Relaxed structures from a DFT study of Ti on Si's site at the 30° Shockley partial in Si (Fd-3m)

They can include metastable forms and reference structures, such as a clean host or a free molecule. Learned potentials proposed many of the starting structures, and made any amorphous part.

The defect in the dipole's cell (Si575Ti), relaxed in r2SCAN:
576
Lattice="20.5541 -18.8822 0.9265 19.5229 18.8822 -0.7957 0 0 15.3992" pbc="T T T"
Si 11.99 9.028 -0.315
Si 27.569 9.821 -0.262
Si 25.386 6.667 -0.165
Si 25.363 9.017 -0.181
Si 14.231 9.807 -0.203
Si 14.255 12.174 -0.188
Si 16.551 3.531 -0.079
Si 23.235 3.528 -0.056
Si 16.5 5.887 -0.148
Si 23.176 5.88 -0.117
Si 18.725 6.666 -0.118
Si 18.706 9.022 -0.138
Si 20.93 9.805 -0.133
Si 20.938 12.162 -0.109
Si 16.497 12.949 -0.121
Si 23.157 12.948 -0.134
Si 16.556 15.309 -0.056
Si 23.192 15.305 -0.071
Si 21.026 2.74 -0.035
Si 18.797 16.103 -0.025
Si 12.379 -0.411 0.143
Si 18.923 -0.396 0.092
Si 14.551 0.388 0.074
Si 21.131 0.386 0.08
Si 27.988 0.426 0.079
Si 19.054 -2.749 0.187
Si 12.422 -2.779 0.267
Si 25.788 -2.726 0.278
Si 28.089 -6.658 0.412
Si 10.288 -6.035 0.433
Si 10.284 -3.726 0.435
Si 30.321 -5.835 0.512
Si 30.336 -3.443 0.464
Si 8.048 -6.729 0.555
Si 5.875 -2.772 0.668
Si 32.628 -2.77 0.761
Si 5.948 -0.392 0.844
Si 3.782 0.409 0.934
Si 32.719 -0.415 0.994
Si 39.531 -0.41 1.065
Si 37.333 0.398 1.102
Si 4.06 2.764 1.157
Si 6.329 3.529 1.241
Si 6.374 5.894 1.318
Si 33.087 3.621 1.404
Si 30.866 2.885 1.499
Si 33.138 5.959 1.463
Si 8.624 6.646 1.52
Si 28.706 6.704 1.615
Si 28.691 9.046 1.635
Si 10.873 9.839 1.583
Si 9.183 -0.624 1.715
Si 10.949 2.693 1.682
Si 13.135 5.878 1.683
Si 26.51 5.887 1.748
Si 15.356 9.028 1.736
Si 13.173 3.515 1.765
Si 26.565 3.533 1.811
Si 19.844 5.879 1.815
Si 15.367 6.666 1.761
Si 22.062 6.662 1.807
Si 22.038 9.015 1.788
Si 17.588 9.807 1.783
Si 24.254 9.798 1.752
Si 24.253 12.147 1.773
Si 17.605 12.167 1.807
Si 19.835 12.951 1.824
Si 17.683 2.743 1.869
Si 24.362 2.742 1.869
Si 19.9 3.525 1.877
Si 19.884 15.309 1.892
Si 22.11 16.105 1.877
Si 15.6 -0.4 2.046
Si 22.292 -0.399 1.993
Si 11.244 0.367 2.039
Si 17.806 0.39 2.012
Si 24.503 0.389 1.966
Si 17.955 -16.114 2.079
Si 20.184 -15.318 2.07
Si 20.238 -12.959 2.145
Si 20.186 -3.532 2.119
Si 15.728 -2.754 2.131
Si 22.405 -2.751 2.129
Si 29.175 -0.229 2.101
Si 22.47 -12.173 2.165
Si 15.824 -12.148 2.19
Si 15.824 -9.8 2.223
Si 22.492 -9.811 2.197
Si 18.04 -9.02 2.189
Si 24.727 -9.027 2.247
Si 18.02 -6.668 2.179
Si 24.727 -6.659 2.23
Si 13.571 -5.905 2.241
Si 20.237 -5.886 2.173
Si 13.529 -3.552 2.193
Si 26.957 -3.478 2.236
Si 11.388 -9.065 2.345
Si 26.963 -5.856 2.31
Si 9.168 -2.884 2.326
Si 29.192 -2.62 2.331
Si 29.198 -9.853 2.406
Si 11.376 -6.727 2.368
Si 31.441 -6.661 2.47
Si 6.941 -5.956 2.497
Si 6.96 -3.618 2.542
Si 33.69 -5.906 2.653
Si 33.732 -3.539 2.717
Si 7.252 0.366 2.692
Ti 31.459 0.834 2.713
Si 35.995 -2.786 2.802
Si 2.711 -0.408 2.851
Si 0.52 0.399 2.899
Si 36.205 -0.425 3.001
Si 34.027 0.409 3.056
Si 7.475 2.706 3.149
Si 34.169 2.791 3.296
Si 32.028 6.71 3.413
Si 9.746 3.432 3.537
Si 29.82 3.633 3.513
Si 9.751 5.823 3.479
Si 29.807 5.965 3.533
Si 11.99 9.028 3.535
Si 11.986 6.647 3.581
Si 14.228 9.813 3.647
Si 27.581 9.811 3.581
Si 14.319 2.735 3.732
Si 27.662 2.74 3.743
Si 16.495 5.882 3.702
Si 23.184 5.88 3.729
Si 18.722 6.663 3.731
Si 25.395 6.671 3.677
Si 18.706 9.021 3.71
Si 25.369 9.021 3.665
Si 20.93 9.805 3.715
Si 14.247 12.183 3.665
Si 20.944 12.163 3.738
Si 23.166 12.95 3.713
Si 16.49 12.953 3.731
Si 21.031 2.74 3.81
Si 16.545 3.524 3.772
Si 23.24 3.526 3.787
Si 16.542 15.314 3.805
Si 23.213 15.308 3.773
Si 18.781 16.105 3.828
Si 18.963 -0.396 3.927
Si 25.555 -0.391 3.939
Si 21.169 0.387 3.911
Si 27.751 0.376 3.881
Si 21.27 -16.116 3.986
Si 16.872 -15.31 4.026
Si 23.513 -15.321 4.015
Si 19.061 -2.75 4.033
Si 12.227 -0.429 4.048
Si 14.441 0.385 3.953
Si 16.908 -12.952 4.101
Si 23.573 -12.962 4.092
Si 19.132 -12.172 4.079
Si 19.144 -9.814 4.111
Si 21.368 -9.032 4.118
Si 21.353 -6.675 4.106
Si 16.904 -5.892 4.106
Si 23.579 -5.896 4.137
Si 16.852 -3.539 4.055
Si 23.536 -3.539 4.075
Si 12.416 -2.775 4.123
Si 25.756 -2.741 4.117
Si 25.815 -12.187 4.16
Si 12.506 -9.839 4.239
Si 25.842 -9.819 4.185
Si 14.711 -9.031 4.16
Si 14.693 -6.681 4.154
Si 28.082 -9.039 4.303
Si 28.091 -6.659 4.26
Si 10.245 -5.914 4.289
Si 10.225 -3.554 4.297
Si 30.333 -3.453 4.303
Si 8.046 -6.725 4.403
Si 30.328 -5.841 4.364
Si 5.916 -2.792 4.508
Si 32.612 -2.736 4.644
Si 6.128 -0.43 4.63
Si 3.92 0.392 4.736
Si 39.459 -0.406 4.927
Si 32.897 -0.396 5.011
Si 37.254 0.399 4.984
Si 4.079 2.755 4.995
Si 30.778 0.537 5.126
Si 6.343 3.52 5.073
Si 6.383 5.888 5.159
Si 33.111 3.603 5.267
Si 33.128 5.945 5.319
Si 30.91 2.843 5.426
Si 8.629 6.646 5.365
Si 10.874 9.84 5.434
Si 10.922 2.679 5.546
Si 13.126 5.867 5.536
Si 28.702 6.704 5.487
Si 28.69 9.046 5.492
Si 13.159 3.499 5.619
Si 26.501 5.895 5.601
Si 15.361 6.658 5.61
Si 15.355 9.022 5.581
Si 22.038 9.014 5.635
Si 17.588 9.803 5.63
Si 24.253 9.795 5.599
Si 24.25 12.144 5.625
Si 17.687 2.742 5.714
Si 24.347 2.742 5.724
Si 19.903 3.524 5.723
Si 26.544 3.544 5.652
Si 19.847 5.879 5.661
Si 22.063 6.661 5.651
Si 17.608 12.163 5.651
Si 19.838 12.951 5.668
Si 19.891 15.309 5.732
Si 22.119 16.107 5.715
Si 17.832 0.39 5.832
Si 17.937 -16.116 5.938
Si 20.171 -15.321 5.923
Si 15.635 -0.401 5.851
Si 22.253 -0.402 5.87
Si 28.829 -0.424 5.861
Si 24.449 0.39 5.853
Si 20.229 -12.963 5.997
Si 15.817 -12.16 6.045
Si 22.459 -12.177 6.016
Si 22.481 -9.819 6.047
Si 18.036 -9.027 6.041
Si 18.014 -6.673 6.034
Si 20.232 -5.892 6.025
Si 13.535 -3.556 6.041
Si 20.18 -3.537 5.971
Si 15.733 -2.755 5.973
Si 22.397 -2.755 5.98
Si 11.092 0.348 5.989
Si 15.819 -9.809 6.076
Si 24.715 -9.042 6.098
Si 24.706 -6.681 6.079
Si 13.576 -5.909 6.083
Si 26.897 -3.536 6.081
Si 11.386 -9.069 6.168
Si 11.379 -6.732 6.168
Si 26.937 -5.897 6.158
Si 29.131 -2.741 6.174
Si 29.2 -9.853 6.254
Si 31.443 -6.66 6.325
Si 6.936 -5.959 6.349
Si 9.144 -2.873 6.303
Si 6.943 -3.622 6.419
Si 33.687 -5.895 6.51
Si 33.729 -3.523 6.587
Si 2.762 -0.404 6.639
Si 7.092 0.395 6.643
Si 35.991 -2.765 6.665
Si 0.564 0.399 6.696
Si 36.145 -0.401 6.911
Si 9.142 -0.621 6.958
Si 33.942 0.432 7.002
Si 7.446 2.724 7.018
Si 34.16 2.789 7.165
Si 9.744 5.829 7.332
Si 32.021 6.719 7.269
Si 9.731 3.441 7.393
Si 29.824 3.578 7.4
Si 29.815 5.928 7.394
Si 11.984 6.647 7.431
Si 11.992 9.026 7.384
Si 27.568 9.819 7.425
Si 16.501 5.884 7.549
Si 25.384 6.67 7.53
Si 25.362 9.019 7.516
Si 14.232 9.808 7.492
Si 14.258 12.177 7.508
Si 14.332 2.735 7.578
Si 27.644 2.764 7.583
Si 16.553 3.528 7.619
Si 23.228 3.528 7.64
Si 23.174 5.881 7.58
Si 18.727 6.664 7.579
Si 18.708 9.021 7.558
Si 20.931 9.804 7.564
Si 20.939 12.161 7.587
Si 23.158 12.948 7.562
Si 16.5 12.951 7.576
Si 16.56 15.31 7.644
Si 23.193 15.305 7.625
Si 21.021 2.739 7.663
Si 18.802 16.104 7.672
Si 21.28 -16.117 7.827
Si 12.382 -0.411 7.843
Si 18.919 -0.398 7.791
Si 25.576 -0.403 7.788
Si 14.555 0.388 7.773
Si 21.124 0.385 7.777
Si 27.762 0.412 7.757
Si 16.861 -15.315 7.89
Si 23.523 -15.325 7.853
Si 23.577 -12.966 7.935
Si 19.128 -12.174 7.931
Si 16.844 -3.537 7.907
Si 23.526 -3.541 7.928
Si 19.053 -2.751 7.885
Si 16.906 -12.958 7.956
Si 25.82 -12.196 8.005
Si 19.143 -9.817 7.962
Si 25.842 -9.828 8.033
Si 14.705 -9.032 8.011
Si 21.367 -9.034 7.969
Si 14.683 -6.682 8.007
Si 21.351 -6.677 7.957
Si 16.894 -5.891 7.958
Si 23.577 -5.898 7.989
Si 12.423 -2.779 7.966
Si 25.749 -2.754 7.973
Si 12.491 -9.817 8.09
Si 28.083 -6.666 8.112
Si 10.288 -6.035 8.131
Si 10.284 -3.726 8.133
Si 28.081 -9.046 8.153
Si 8.048 -6.73 8.247
Si 30.321 -5.848 8.216
Si 30.323 -3.459 8.168
Si 5.876 -2.772 8.363
Si 32.594 -2.717 8.512
Si 5.947 -0.391 8.535
Si 3.782 0.41 8.623
Si 39.551 -0.41 8.749
Si 37.362 0.397 8.794
Si 32.806 -0.369 8.937
Si 4.059 2.764 8.854
Si 6.329 3.529 8.939
Si 6.374 5.893 9.018
Si 33.109 3.612 9.128
Si 33.13 5.951 9.172
Si 8.624 6.645 9.22
Si 30.9 2.876 9.344
Si 28.69 6.734 9.314
Si 28.683 9.068 9.331
Si 10.875 9.835 9.283
Si 9.181 -0.623 9.413
Si 10.949 2.693 9.381
Si 13.136 5.877 9.382
Si 26.499 5.901 9.449
Si 15.359 9.023 9.429
Si 24.253 9.8 9.45
Si 13.174 3.514 9.465
Si 26.541 3.547 9.51
Si 19.844 5.879 9.515
Si 15.368 6.662 9.457
Si 22.061 6.663 9.506
Si 22.037 9.016 9.487
Si 17.591 9.805 9.479
Si 24.252 12.149 9.471
Si 17.61 12.164 9.502
Si 19.839 12.95 9.521
Si 17.682 2.742 9.569
Si 24.344 2.745 9.571
Si 19.9 3.524 9.577
Si 19.891 15.307 9.588
Si 22.115 16.105 9.574
Si 15.603 -0.399 9.748
Si 22.257 -0.402 9.709
Si 28.818 -0.382 9.713
Si 11.243 0.367 9.737
Si 17.811 0.39 9.716
Si 24.452 0.391 9.692
Si 17.965 -16.117 9.783
Si 20.189 -15.319 9.769
Si 20.238 -12.962 9.844
Si 20.179 -3.536 9.822
Si 15.729 -2.753 9.832
Si 22.395 -2.755 9.834
Si 15.819 -12.155 9.897
Si 22.468 -12.179 9.864
Si 15.821 -9.806 9.925
Si 22.485 -9.819 9.897
Si 18.037 -9.025 9.89
Si 24.717 -9.041 9.947
Si 18.015 -6.672 9.881
Si 24.707 -6.68 9.929
Si 13.572 -5.903 9.941
Si 20.232 -5.891 9.874
Si 13.53 -3.551 9.892
Si 26.899 -3.53 9.937
Si 11.386 -9.061 10.045
Si 26.938 -5.893 10.011
Si 9.168 -2.883 10.024
Si 29.124 -2.712 10.024
Si 30.886 0.615 9.958
Si 29.199 -9.855 10.106
Si 11.376 -6.723 10.068
Si 31.45 -6.666 10.17
Si 6.94 -5.954 10.19
Si 6.958 -3.616 10.238
Si 33.7 -5.91 10.35
Si 33.746 -3.545 10.414
Si 7.247 0.365 10.391
Si 36.014 -2.777 10.5
Si 2.724 -0.408 10.545
Si 0.538 0.399 10.589
Si 36.293 -0.421 10.707
Si 34.13 0.385 10.771
Si 7.473 2.705 10.848
Si 34.201 2.764 10.994
Si 32.027 6.721 11.117
Si 9.745 3.43 11.237
Si 29.789 3.724 11.23
Si 9.751 5.822 11.179
Si 29.786 6.034 11.238
Si 11.992 9.025 11.235
Si 11.987 6.645 11.281
Si 14.234 9.801 11.341
Si 27.573 9.828 11.278
Si 14.319 2.735 11.432
Si 27.655 2.771 11.432
Si 16.495 5.882 11.402
Si 23.18 5.883 11.431
Si 18.722 6.663 11.431
Si 25.389 6.677 11.381
Si 18.706 9.021 11.41
Si 25.365 9.027 11.366
Si 20.931 9.806 11.415
Si 14.259 12.165 11.354
Si 20.944 12.163 11.438
Si 16.498 12.946 11.428
Si 23.167 12.95 11.413
Si 21.028 2.741 11.514
Si 16.546 3.525 11.473
Si 23.234 3.529 11.493
Si 16.557 15.305 11.495
Si 23.214 15.308 11.474
Si 18.794 16.103 11.524
Si 18.962 -0.395 11.639
Si 21.167 0.389 11.635
Si 27.71 0.406 11.614
Si 21.276 -16.115 11.685
Si 16.883 -15.312 11.73
Si 23.517 -15.321 11.715
Si 19.061 -2.748 11.738
Si 12.226 -0.427 11.747
Si 25.536 -0.395 11.652
Si 14.441 0.386 11.653
Si 16.917 -12.956 11.801
Si 23.575 -12.962 11.792
Si 19.137 -12.17 11.778
Si 19.146 -9.813 11.811
Si 21.37 -9.031 11.819
Si 21.352 -6.674 11.808
Si 16.905 -5.889 11.807
Si 23.578 -5.896 11.84
Si 16.853 -3.537 11.757
Si 23.53 -3.539 11.78
Si 12.416 -2.773 11.822
Si 25.751 -2.745 11.828
Si 25.817 -12.187 11.86
Si 12.509 -9.83 11.94
Si 25.843 -9.82 11.885
Si 14.714 -9.025 11.86
Si 14.694 -6.676 11.854
Si 28.083 -9.041 12.004
Si 28.092 -6.661 11.96
Si 10.243 -5.91 11.988
Si 10.225 -3.55 11.997
Si 30.345 -3.455 12.003
Si 8.041 -6.713 12.101
Si 30.331 -5.843 12.057
Si 5.917 -2.794 12.209
Si 32.635 -2.743 12.334
Si 6.126 -0.431 12.333
Si 3.917 0.391 12.44
Si 30.948 0.609 12.422
Si 39.511 -0.41 12.629
Si 33.008 -0.409 12.666
Si 37.328 0.397 12.677
Si 4.08 2.755 12.697
Si 6.343 3.519 12.774
Si 33.14 3.615 12.943
Si 6.383 5.888 12.86
Si 30.94 2.871 13.046
Si 33.143 5.954 13.014
Si 8.629 6.645 13.065
Si 10.873 9.84 13.133
Si 10.921 2.679 13.246
Si 13.126 5.867 13.237
Si 28.685 6.751 13.187
Si 28.682 9.08 13.194
Si 13.158 3.499 13.319
Si 26.5 5.901 13.302
Si 15.361 6.658 13.311
Si 15.355 9.021 13.283
Si 22.037 9.015 13.337
Si 17.589 9.802 13.331
Si 24.252 9.797 13.303
Si 24.249 12.145 13.328
Si 17.687 2.745 13.416
Si 24.35 2.744 13.425
Si 19.903 3.527 13.427
Si 26.544 3.546 13.357
Si 19.846 5.881 13.364
Si 22.062 6.663 13.355
Si 17.609 12.162 13.353
Si 19.839 12.95 13.371
Si 19.892 15.308 13.435
Si 22.12 16.107 13.418
Si 29.02 -0.339 13.464
Si 17.828 0.393 13.538
Si 17.956 -16.115 13.638
Si 20.182 -15.316 13.624
Si 15.632 -0.399 13.553
Si 22.282 -0.396 13.588
Si 24.492 0.394 13.59
Si 20.237 -12.958 13.696
Si 22.466 -12.171 13.717
Si 15.828 -12.149 13.74
Si 22.489 -9.811 13.747
Si 18.041 -9.02 13.741
Si 18.019 -6.668 13.735
Si 20.237 -5.886 13.727
Si 13.535 -3.553 13.741
Si 20.186 -3.531 13.675
Si 15.733 -2.753 13.673
Si 22.405 -2.749 13.689
Si 11.09 0.348 13.688
Si 15.825 -9.801 13.774
Si 24.723 -9.03 13.798
Si 24.72 -6.666 13.779
Si 13.576 -5.904 13.783
Si 26.931 -3.504 13.783
Si 11.387 -9.061 13.867
Si 11.379 -6.725 13.868
Si 26.954 -5.874 13.856
Si 29.169 -2.683 13.857
Si 29.2 -9.854 13.955
Si 31.444 -6.659 14.022
Si 9.143 -2.873 14.004
Si 6.935 -5.958 14.054
Si 6.942 -3.621 14.122
Si 33.7 -5.926 14.195
Si 33.753 -3.569 14.254
Si 7.089 0.393 14.346
Si 36.005 -2.779 14.351
Si 2.766 -0.405 14.353
Si 0.569 0.398 14.414
Si 36.206 -0.418 14.578
Si 34.023 0.409 14.642
Si 9.14 -0.621 14.659
Si 7.446 2.723 14.719
Si 34.163 2.774 14.852
Si 29.813 3.614 14.996
Si 9.744 5.829 15.033
Si 32.032 6.728 14.958
Si 9.731 3.441 15.093
Si 29.821 5.954 15.06
Si 11.983 6.648 15.131
Si 14.331 2.735 15.278
Si 27.667 2.755 15.271
Si 21.284 -16.116 15.53
Si 25.732 -0.371 15.492
Si 16.859 -15.313 15.581
Si 23.525 -15.324 15.556
Si 23.579 -12.963 15.636
Si 19.134 -12.169 15.629
Si 16.845 -3.534 15.607
Si 23.556 -3.522 15.629
Si 16.912 -12.954 15.651
Si 25.821 -12.193 15.705
Si 19.15 -9.811 15.661
Si 25.845 -9.823 15.733
Si 14.709 -9.026 15.709
Si 21.375 -9.025 15.669
Si 14.685 -6.677 15.706
Si 21.365 -6.666 15.657
Si 16.896 -5.887 15.657
Si 23.594 -5.881 15.689
Si 12.496 -9.81 15.787
Si 28.083 -9.04 15.853
